Relaxed crystal structures

Ba2AuP (Fm-3m), relaxed in r2SCAN+rVV10:
{"group": "Fm-3m", "cell": {"a": 7.823}, "sites": [["Ba", "8c", 0.25, 0.25, 0.25], ["Au", "4a", 0, 0, 0], ["P", "4b", 0.5, 0.5, 0.5]]}

Ba2AuP (Fm-3m), relaxed in r2SCANh:
{"group": "Fm-3m", "cell": {"a": 7.882}, "sites": [["Ba", "8c", 0.25, 0.25, 0.25], ["Au", "4a", 0, 0, 0], ["P", "4b", 0.5, 0.5, 0.5]]}

Ba2AgP (Fm-3m), relaxed in r2SCAN+rVV10:
{"group": "Fm-3m", "cell": {"a": 7.866}, "sites": [["Ba", "8c", 0.25, 0.25, 0.25], ["Ag", "4a", 0, 0, 0], ["P", "4b", 0.5, 0.5, 0.5]]}

Ra2AuP (Fm-3m), relaxed in r2SCAN+rVV10:
{"group": "Fm-3m", "cell": {"a": 8.027}, "sites": [["Ra", "8c", 0.25, 0.25, 0.25], ["Au", "4a", 0, 0, 0], ["P", "4b", 0.5, 0.5, 0.5]]}

Sr2AuP (Fm-3m), relaxed in r2SCAN+rVV10:
{"group": "Fm-3m", "cell": {"a": 7.466}, "sites": [["Sr", "8c", 0.25, 0.25, 0.25], ["Au", "4a", 0, 0, 0], ["P", "4b", 0.5, 0.5, 0.5]]}

Ba2AuP (P21/m), relaxed in r2SCAN+rVV10:
{"group": "P2_1/m", "cell": {"a": 6.394, "b": 5.01, "c": 8.513, "beta": 109.92}, "sites": [["Ba", "2e", 0.2366, 0.25, 0.4384], ["Ba", "2e", 0.2521, 0.25, 0.9329], ["Au", "2e", 0.6974, 0.25, 0.7994], ["P", "2e", 0.6837, 0.25, 0.2954]]}

Ba2AuP (Cmcm), relaxed in r2SCAN+rVV10:
{"group": "Cmcm", "cell": {"a": 4.527, "b": 26.378, "c": 4.698}, "sites": [["Ba", "4c", 0, 0.0704, 0.25], ["Ba", "4c", 0, 0.3059, 0.25], ["Au", "4c", 0, 0.4695, 0.25], ["P", "4c", 0, 0.1815, 0.25]]}

Ba2AuP (Pmc21), relaxed in r2SCAN+rVV10:
{"group": "Pmc2_1", "cell": {"a": 4.77, "b": 6.289, "c": 8.332}, "sites": [["Ba", "2a", 0, 0.9027, 0.185], ["Ba", "2b", 0.5, 0.614, 0.8103], ["Au", "2a", 0, 0.4032, 0.0356], ["P", "2b", 0.5, 0.1157, 0.9577]]}

Ba2AuP (I41/amd), relaxed in r2SCAN+rVV10:
{"group": "I4_1/amd", "origin": 1, "cell": {"a": 6.588, "c": 13.246}, "sites": [["P", "4a", 0, 0, 0], ["Au", "4b", 0, 0, 0.5], ["Ba", "8e", 0, 0, 0.2351]]}
